Relaxed structures from a DFT study of Te on Sb's site at the intrinsic stacking fault on (111) in InSb (F-43m)

They can include metastable forms, forms that only their symmetry keeps from distorting, and reference structures, such as a clean host or a free molecule. Many lattices were held, and may come from another functional. Learned potentials proposed many of the starting structures, and made any amorphous part.

A periodic cell with the fault and a point defect at one site (60 In, 59 Sb and 1 Te atoms, charge +1), relaxed in r2SCAN:
120
Lattice="13.928 -8.0413 0 0 16.0826 0 0 0 18.9736" pbc="T T T"
Sb 11.607 -4.021 2.838
Sb 4.643 -0.001 2.833
Sb 9.287 0 2.828
Sb 13.926 0.002 2.828
Sb 2.321 4.022 2.833
Sb 6.962 4.02 2.838
Sb 11.605 4.019 2.828
Sb 4.643 8.043 2.828
Sb 9.282 8.042 2.828
Sb 13.926 8.04 2.834
Sb 2.32 12.063 2.838
Sb 6.964 12.06 2.828
In 2.321 -1.337 3.769
In 6.968 -1.342 3.764
In 11.608 -1.338 3.77
In 0.002 2.679 3.77
In 4.64 2.679 3.77
In 9.286 2.679 3.77
In 13.925 2.681 3.77
In 2.321 6.706 3.764
In 6.962 6.704 3.77
In 11.601 6.699 3.764
In 4.644 10.722 3.77
In 9.284 10.72 3.77
Sb 13.906 -5.349 6.625
Sb 6.973 -1.345 6.609
Sb 11.604 -1.336 6.615
Sb 4.663 2.693 6.625
Sb 9.289 2.682 6.615
Sb 13.925 2.676 6.615
Sb 2.321 6.712 6.608
Sb 6.966 6.704 6.615
Sb 11.597 6.696 6.608
Sb 4.644 10.718 6.615
Sb 9.28 10.722 6.615
Sb 2.32 14.718 6.625
In 2.321 1.34 7.45
In 4.66 -2.686 7.556
In 9.291 -2.683 7.567
In 6.979 1.329 7.556
In 11.605 1.341 7.57
In 0.003 5.38 7.556
In 4.639 5.38 7.555
In 9.28 5.359 7.567
In 13.91 5.354 7.555
In 2.321 9.389 7.567
In 6.963 9.381 7.57
In 11.591 9.37 7.556
Sb 4.666 -2.679 10.412
Sb 9.289 -2.683 10.42
Te 2.322 1.341 10.426
Sb 6.974 1.318 10.412
Sb 11.607 1.34 10.424
Sb 0.013 5.38 10.412
Sb 4.628 5.382 10.411
Sb 9.278 5.358 10.42
Sb 13.902 5.364 10.411
Sb 2.32 9.387 10.421
Sb 6.964 9.383 10.424
Sb 11.597 9.36 10.411
In 9.284 -5.359 11.383
In 13.833 -5.307 11.413
In 6.978 -1.35 11.403
In 11.602 -1.34 11.384
In 4.743 2.739 11.417
In 9.287 2.681 11.383
In 2.32 6.719 11.403
In 6.965 6.703 11.383
In 11.588 6.692 11.402
In 0 10.721 11.384
In 4.64 10.719 11.384
In 2.32 14.631 11.415
Sb 9.284 -5.36 14.233
Sb 6.97 -1.343 14.247
Sb 11.606 -1.339 14.234
Sb 9.285 2.681 14.233
Sb 2.321 6.709 14.247
Sb 6.964 6.702 14.233
Sb 11.601 6.699 14.247
Sb -0.001 10.722 14.233
Sb 4.643 10.722 14.234
Sb 2.321 -1.337 14.252
Sb 0.002 2.68 14.25
Sb 4.64 2.68 14.253
In 4.651 -2.686 15.185
In 9.294 -2.684 15.189
In 13.926 -2.669 15.185
In 2.32 1.341 15.193
In 6.974 1.336 15.186
In 11.606 1.342 15.18
In 4.643 5.373 15.186
In 9.278 5.357 15.189
In 13.919 5.355 15.185
In 2.322 9.392 15.189
In 6.964 9.381 15.18
In 11.597 9.379 15.185
Sb 11.606 -6.699 18.025
Sb 9.287 -2.682 18.027
Sb 13.926 -2.681 18.025
Sb 2.32 1.34 18.03
Sb 6.963 1.342 18.026
Sb 11.606 1.34 18.02
Sb 4.643 5.36 18.026
Sb 9.282 5.36 18.027
Sb 2.32 9.384 18.027
Sb 6.963 9.382 18.02
Sb 0.001 13.401 18.025
Sb 4.64 13.401 18.025
In 6.964 -4.022 18.963
In 11.607 -4.021 18.971
In 4.645 -0.002 18.965
In 9.287 0 18.963
In 13.926 0.001 18.962
In 2.321 4.024 18.965
In 6.962 4.02 18.972
In 11.605 4.019 18.962
In 4.643 8.043 18.962
In 9.283 8.042 18.962
In 13.924 8.04 18.965
In 2.321 12.063 18.971

A periodic cell with the fault and a point defect at one site (60 In, 59 Sb and 1 Te atoms, charge +1), relaxed in r2SCAN:
120
Lattice="13.928 -8.0413 0 0 16.0826 0 0 0 18.9736" pbc="T T T"
In 11.6 -4.02 0.002
In 4.642 -0.019 0.005
In 13.925 0.006 0.002
In 2.304 4.03 0.005
In 6.981 4.032 0.005
In 11.613 4.02 0.003
In 9.288 8.048 0.003
In 2.317 12.057 0.003
In 6.967 12.057 0.002
Sb 6.963 -4.022 2.838
Sb 11.604 -4.02 2.838
Sb 0.003 0.002 2.83
Sb 4.642 -0.001 2.841
Sb 9.281 0.002 2.831
Sb 13.926 0.001 2.838
Sb 2.319 4.021 2.841
Sb 6.964 4.022 2.841
Sb 11.607 4.021 2.839
Sb 4.642 8.037 2.83
Sb 9.286 8.042 2.839
Sb 2.32 12.061 2.839
In 9.285 -5.36 3.779
In 13.925 -5.362 3.778
In 6.966 -1.341 3.778
In 11.603 -1.338 3.773
In 4.642 2.681 3.774
In 9.287 2.679 3.778
In 2.321 6.704 3.778
In 6.963 6.704 3.778
In 11.609 6.703 3.773
In -0.001 10.722 3.779
In 4.642 10.718 3.773
In 2.318 14.741 3.778
Sb 9.284 -5.36 6.62
Sb 2.319 -1.34 6.621
Sb 6.963 -1.341 6.622
Sb 11.602 -1.338 6.615
Sb -0.001 2.68 6.621
Sb 4.642 2.681 6.622
Sb 9.284 2.68 6.621
Sb 2.32 6.702 6.621
Sb 6.962 6.701 6.621
Sb 11.609 6.704 6.615
Sb -0.001 10.721 6.62
Sb 4.642 10.718 6.615
In 11.604 -6.701 7.564
In 9.286 -2.681 7.564
In 13.923 -2.679 7.556
In 2.322 1.341 7.564
In 6.962 1.34 7.564
In 11.607 1.341 7.564
In 4.641 5.36 7.564
In 9.288 5.363 7.555
In 13.926 5.36 7.564
In 2.321 9.383 7.564
In 6.964 9.382 7.564
In 4.641 13.399 7.556
Sb 9.286 -2.683 10.419
Sb 13.917 -2.675 10.412
Sb 2.299 1.328 10.431
Sb 6.983 1.329 10.431
Sb 11.609 1.339 10.419
Sb 4.641 5.385 10.431
Sb 9.293 5.366 10.412
Sb 13.924 5.359 10.419
Sb 2.319 9.385 10.419
Sb 6.963 9.385 10.42
Sb 11.602 9.381 10.419
Sb 4.642 13.391 10.413
In 4.639 2.68 11.261
In 9.284 -5.361 11.374
In 13.912 -5.349 11.363
In 6.959 -1.358 11.362
In 11.599 -1.338 11.375
In 9.298 2.691 11.362
In 13.926 2.681 11.374
In 2.302 6.707 11.363
In 6.98 6.708 11.363
In 11.609 6.704 11.375
In 4.64 10.715 11.375
In 2.323 14.723 11.363
Sb 9.285 -5.36 14.228
Sb 13.916 -5.34 14.218
Sb 6.951 -1.361 14.218
Sb 11.601 -1.336 14.229
Te 4.642 2.68 14.232
Sb 9.296 2.702 14.218
Sb 2.297 6.701 14.218
Sb 6.986 6.701 14.218
Sb 11.611 6.704 14.228
Sb 0 10.722 14.228
Sb 4.643 10.717 14.229
Sb 2.332 14.723 14.218
In 9.288 -2.682 15.185
In 13.912 -2.672 15.2
In 2.224 1.286 15.216
In 7.064 1.281 15.217
In 11.609 1.341 15.185
In 9.299 5.37 15.201
In 13.925 5.358 15.185
In 4.641 5.474 15.216
In 2.322 9.385 15.185
In 6.965 9.385 15.185
In 11.602 9.38 15.185
In 4.641 13.386 15.201
Sb 11.607 -6.697 18.023
Sb 9.281 -2.681 18.024
Sb 13.917 -2.674 18.034
Sb 2.33 1.346 18.041
Sb 6.953 1.347 18.042
Sb 11.604 1.344 18.024
Sb 4.642 5.349 18.042
Sb 9.296 5.368 18.034
Sb 2.318 9.379 18.024
Sb 6.966 9.379 18.024
Sb 0.003 13.401 18.024
Sb 4.642 13.39 18.034
In 9.289 -0.002 18.966
In 4.642 8.047 18.966
In 13.922 8.039 18.966

A periodic cell with the fault and a point defect at one site (60 In, 59 Sb and 1 Te atoms, charge +1), relaxed in r2SCAN:
120
Lattice="13.928 -8.0413 0 0 16.0826 0 0 0 18.9736" pbc="T T T"
Sb 11.603 -4.02 2.827
Sb 4.643 -0.023 2.835
Sb 9.295 -0.006 2.821
Sb 13.926 0.004 2.827
Sb 2.301 4.033 2.835
Sb 6.984 4.033 2.835
Sb 11.609 4.021 2.827
Sb 9.287 8.045 2.827
Sb 13.918 8.036 2.822
Sb 4.643 8.053 2.822
Sb 2.319 12.059 2.827
Sb 6.965 12.06 2.827
In 4.642 2.681 3.658
In 9.285 -5.36 3.776
In 13.914 -5.373 3.762
In 6.982 -1.344 3.762
In 11.615 -1.344 3.774
In 9.299 2.667 3.762
In 2.326 6.72 3.763
In 6.96 6.72 3.763
In 11.599 6.698 3.774
In 0 10.723 3.777
In 4.642 10.73 3.774
In 2.304 14.738 3.762
Sb 9.285 -5.361 6.62
Sb 13.917 -5.341 6.606
Sb 6.952 -1.359 6.607
Sb 11.6 -1.336 6.616
Te 4.642 2.68 6.62
Sb 9.295 2.701 6.607
Sb 2.299 6.7 6.607
Sb 6.984 6.699 6.607
Sb 11.612 6.704 6.616
Sb 0 10.721 6.62
Sb 4.643 10.716 6.616
Sb 2.332 14.724 6.607
In 9.288 -2.682 7.578
In 13.912 -2.671 7.591
In 2.224 1.286 7.611
In 7.063 1.283 7.613
In 11.608 1.34 7.578
In 9.3 5.37 7.591
In 13.925 5.359 7.579
In 4.641 5.469 7.61
In 2.323 9.385 7.579
In 6.963 9.384 7.578
In 11.604 9.38 7.578
In 4.642 13.386 7.592
Sb 9.285 -2.681 10.428
Sb 13.922 -2.678 10.435
Sb 2.322 1.341 10.446
Sb 6.96 1.342 10.448
Sb 11.607 1.339 10.428
Sb 4.642 5.358 10.446
Sb 9.288 5.363 10.436
Sb 13.926 5.361 10.428
Sb 2.32 9.382 10.428
Sb 6.963 9.383 10.428
Sb 11.606 9.38 10.428
Sb 4.642 13.397 10.436
In 9.285 -5.362 11.38
In 13.917 -5.356 11.384
In 6.964 -1.352 11.385
In 11.599 -1.338 11.387
In 4.64 2.681 11.394
In 9.294 2.684 11.384
In 13.926 2.681 11.38
In 2.311 6.707 11.384
In 6.971 6.708 11.384
In 11.609 6.703 11.387
In 4.64 10.715 11.387
In 2.319 14.731 11.384
Sb 9.285 -5.36 14.231
Sb 2.32 -1.34 14.236
Sb 6.965 -1.341 14.236
Sb 11.609 -1.34 14.237
Sb -0.001 2.68 14.236
Sb 4.643 2.681 14.242
Sb 9.286 2.681 14.236
Sb 2.321 6.703 14.235
Sb 6.964 6.702 14.235
Sb 11.606 6.701 14.237
Sb 0 10.722 14.231
Sb 4.643 10.725 14.237
In 11.604 -6.7 15.176
In 4.642 -2.677 15.18
In 9.288 -2.681 15.176
In 2.319 1.34 15.178
In 6.968 1.338 15.177
In 11.609 1.341 15.176
In 0.002 5.36 15.18
In 4.642 5.366 15.178
In 9.285 5.361 15.18
In 2.322 9.385 15.175
In 6.965 9.384 15.176
In -0.001 13.4 15.176
Sb 11.604 -6.701 18.017
Sb 4.642 -2.68 18.024
Sb 9.286 -2.682 18.017
Sb 2.319 1.34 18.022
Sb 6.965 1.34 18.021
Sb 11.608 1.341 18.018
Sb 0 5.361 18.023
Sb 4.642 5.363 18.022
Sb 9.285 5.361 18.023
Sb 2.32 9.383 18.017
Sb 6.965 9.383 18.017
Sb -0.001 13.401 18.018
In 6.966 -4.02 18.959
In 11.606 -4.022 18.959
In 4.643 0.002 18.957
In 9.29 -0.002 18.953
In 2.323 4.02 18.957
In 6.962 4.02 18.957
In 11.607 4.019 18.959
In 0.002 8.043 18.959
In 4.643 8.047 18.953
In 9.284 8.043 18.959
In 13.923 8.039 18.953
In 2.32 12.063 18.959

A periodic cell with the fault and a point defect at one site (60 In, 59 Sb and 1 Te atoms, charge +1), relaxed in r2SCAN:
120
Lattice="13.928 -8.0413 0 0 16.0826 0 0 0 18.9736" pbc="T T T"
In 6.967 -4.024 0
In 11.592 -4.013 0.011
In 4.743 -0.058 0.035
In 9.289 -0.001 0
In 6.976 4.029 0.012
In 11.603 4.019 0.001
In 2.321 4.133 0.033
In 0 8.046 0
In 4.643 8.046 0
In 9.282 8.039 0.001
In 13.833 7.988 0.032
In 2.32 12.047 0.012
Sb 11.596 -4.015 2.843
Sb 9.282 0.003 2.836
Sb 13.925 -0.003 2.836
Sb 6.973 4.027 2.843
Sb 11.609 4.02 2.836
Sb 4.643 8.038 2.836
Sb 9.286 8.045 2.836
Sb 2.32 12.05 2.843
Sb 6.959 12.062 2.836
Sb 0.01 0.006 2.855
Sb 4.63 0.006 2.856
Sb 2.32 4.008 2.855
In 13.909 -5.351 3.791
In 6.968 -1.343 3.78
In 11.603 -1.335 3.786
In 4.66 2.692 3.79
In 9.291 2.679 3.786
In 13.924 2.675 3.786
In 2.32 6.706 3.779
In 6.966 6.707 3.787
In 11.601 6.698 3.779
In 4.645 10.716 3.786
In 9.278 10.722 3.786
In 2.32 14.722 3.79
Sb 9.282 -5.36 6.625
Sb 13.925 -5.361 6.629
Sb 6.959 -1.339 6.621
Sb 11.604 -1.339 6.625
Sb 4.642 2.681 6.628
Sb 9.285 2.681 6.625
Sb 13.927 2.678 6.625
Sb 2.32 6.697 6.621
Sb 6.964 6.701 6.625
Sb 11.609 6.703 6.62
Sb 4.642 10.72 6.625
Sb 2.32 14.741 6.629
In 9.283 -2.679 7.567
In 13.925 -2.679 7.571
In 2.321 1.34 7.567
In 6.965 1.34 7.571
In 11.605 1.34 7.572
In 4.642 5.363 7.571
In 9.287 5.362 7.566
In 13.925 5.357 7.571
In 2.321 9.379 7.567
In 6.963 9.381 7.572
In 11.602 9.382 7.571
In 4.642 13.4 7.572
Sb 11.605 -6.701 10.426
Sb 9.283 -2.681 10.42
Sb 13.925 -2.681 10.426
Sb 2.32 1.34 10.425
Sb 6.963 1.341 10.426
Sb 11.606 1.34 10.424
Sb 4.642 5.36 10.426
Sb 9.284 5.36 10.42
Sb 2.32 9.38 10.42
Sb 6.963 9.382 10.424
Sb -0.001 13.401 10.426
Sb 4.641 13.401 10.426
In 9.283 -5.36 11.369
In 2.32 -1.34 11.369
In 6.963 -1.341 11.365
In 11.602 -1.34 11.369
In -0.001 2.68 11.369
In 4.639 2.679 11.37
In 9.285 2.681 11.369
In 2.32 6.701 11.365
In 6.964 6.702 11.369
In 11.603 6.699 11.366
In -0.001 10.72 11.37
In 4.639 10.719 11.37
Sb 13.906 -5.348 14.235
Sb 6.974 -1.346 14.221
Sb 11.604 -1.338 14.225
Sb 4.662 2.692 14.235
Sb 9.287 2.682 14.225
Sb 13.926 2.677 14.226
Sb 2.321 6.714 14.222
Sb 6.965 6.703 14.225
Sb 11.597 6.696 14.222
Sb 4.643 10.72 14.226
Sb 9.281 10.722 14.226
Sb 2.321 14.718 14.235
In 2.319 1.34 15.059
In 4.661 -2.684 15.164
In 9.293 -2.685 15.177
In 6.977 1.327 15.163
In 11.605 1.34 15.174
In 0.005 5.38 15.164
In 4.638 5.38 15.164
In 9.279 5.358 15.176
In 13.91 5.355 15.164
In 2.321 9.391 15.177
In 6.963 9.381 15.174
In 11.592 9.37 15.164
Sb 11.595 -6.683 18.008
Sb 9.28 -2.677 18.019
Sb 13.906 -2.68 18.008
Te 2.321 1.34 18.019
Sb 11.607 1.341 18.018
Sb 6.975 1.359 18.008
Sb 4.663 5.362 18.008
Sb 9.289 5.363 18.018
Sb 2.321 9.376 18.019
Sb 6.964 9.381 18.018
Sb 0.009 13.384 18.008
Sb 4.632 13.383 18.008

A periodic cell with the fault and a point defect at one site (60 In, 59 Sb and 1 Te atoms, charge +1), relaxed in r2SCAN:
120
Lattice="13.928 -8.0413 0 0 16.0826 0 0 0 18.9736" pbc="T T T"
Sb 6.958 -4.017 2.829
Sb 11.584 -4.02 2.818
Te 0 0 2.832
Sb 4.653 0.02 2.818
Sb 9.285 0.001 2.83
Sb 2.342 4.021 2.819
Sb 6.968 4.024 2.829
Sb 11.616 4.003 2.819
Sb -0.001 8.036 2.829
Sb 4.643 8.041 2.83
Sb 9.274 8.06 2.819
Sb 2.31 12.043 2.818
In 9.271 -5.352 3.795
In 13.926 -5.249 3.818
In 2.421 -1.399 3.82
In 6.967 -1.34 3.784
In 11.606 -1.336 3.785
In 4.655 2.689 3.796
In 9.282 2.679 3.786
In 11.511 6.648 3.817
In 2.321 6.706 3.785
In 6.961 6.699 3.786
In -0.001 10.707 3.795
In 4.645 10.719 3.785
Sb 9.275 -5.355 6.629
Sb 2.309 -1.334 6.644
Sb 6.961 -1.337 6.623
Sb 11.604 -1.343 6.624
Sb -0.001 2.668 6.643
Sb 4.652 2.687 6.63
Sb 9.288 2.68 6.624
Sb 2.323 6.698 6.623
Sb 6.965 6.705 6.624
Sb 11.617 6.708 6.643
Sb -0.001 10.71 6.629
Sb 4.638 10.722 6.624
In 11.588 -6.691 7.584
In 4.647 -2.682 7.573
In 9.282 -2.675 7.579
In 6.969 1.34 7.58
In 11.603 1.336 7.579
In 2.339 1.352 7.583
In 0 5.366 7.572
In 4.645 5.366 7.579
In 9.281 5.359 7.572
In 2.324 9.377 7.58
In 6.958 9.382 7.579
In -0.001 13.382 7.583
Sb 11.605 -6.701 10.433
Sb 4.64 -2.68 10.425
Sb 9.283 -2.681 10.429
Sb 2.321 1.341 10.433
Sb 6.963 1.342 10.429
Sb 11.607 1.339 10.429
Sb -0.001 5.359 10.424
Sb 4.643 5.36 10.429
Sb 9.286 5.362 10.424
Sb 13.927 5.36 10.433
Sb 2.319 9.381 10.429
Sb 6.963 9.383 10.429
In 9.282 -5.36 11.381
In 13.927 -5.36 11.377
In 2.321 -1.341 11.376
In 6.961 -1.339 11.374
In 11.604 -1.342 11.373
In 4.642 2.681 11.381
In 9.285 2.681 11.373
In 13.926 2.679 11.381
In 2.321 6.699 11.374
In 6.964 6.702 11.373
In 11.604 6.7 11.378
In 4.639 10.722 11.374
Sb 9.285 -5.36 14.235
Sb 2.323 -1.34 14.232
Sb 6.965 -1.34 14.227
Sb 11.607 -1.338 14.227
Sb 0 2.683 14.233
Sb 4.642 2.681 14.235
Sb 9.283 2.68 14.227
Sb 2.321 6.704 14.227
Sb 6.962 6.701 14.227
Sb 11.605 6.701 14.233
Sb 0 10.723 14.235
Sb 4.644 10.722 14.227
In 11.609 -6.701 15.169
In 4.647 -2.682 15.166
In 9.288 -2.678 15.17
In 2.319 1.34 15.169
In 6.964 1.338 15.171
In 11.604 1.342 15.17
In 0 5.366 15.167
In 4.64 5.364 15.17
In 9.282 5.359 15.167
In 2.324 9.383 15.171
In 6.963 9.379 15.17
In 0 13.405 15.169
Sb 11.585 -6.689 18.023
Sb 4.652 -2.686 18.01
Sb 9.283 -2.677 18.015
Sb 6.966 1.341 18.015
Sb 11.604 1.338 18.015
Sb 2.34 1.352 18.023
Sb -0.001 5.373 18.011
Sb 4.643 5.364 18.015
Sb 9.274 5.355 18.011
Sb 2.322 9.379 18.015
Sb 6.96 9.382 18.015
Sb -0.001 13.379 18.023
In 13.927 -8.04 18.848
In 6.971 -4.025 18.963
In 11.61 -4.002 18.951
In 4.655 -0.012 18.95
In 9.285 0.001 18.964
In 2.316 4.039 18.951
In 6.956 4.017 18.963
In 11.588 4.016 18.952
In 4.642 8.042 18.964
In 9.271 8.029 18.951
In -0.001 8.051 18.963
In 2.338 12.058 18.95
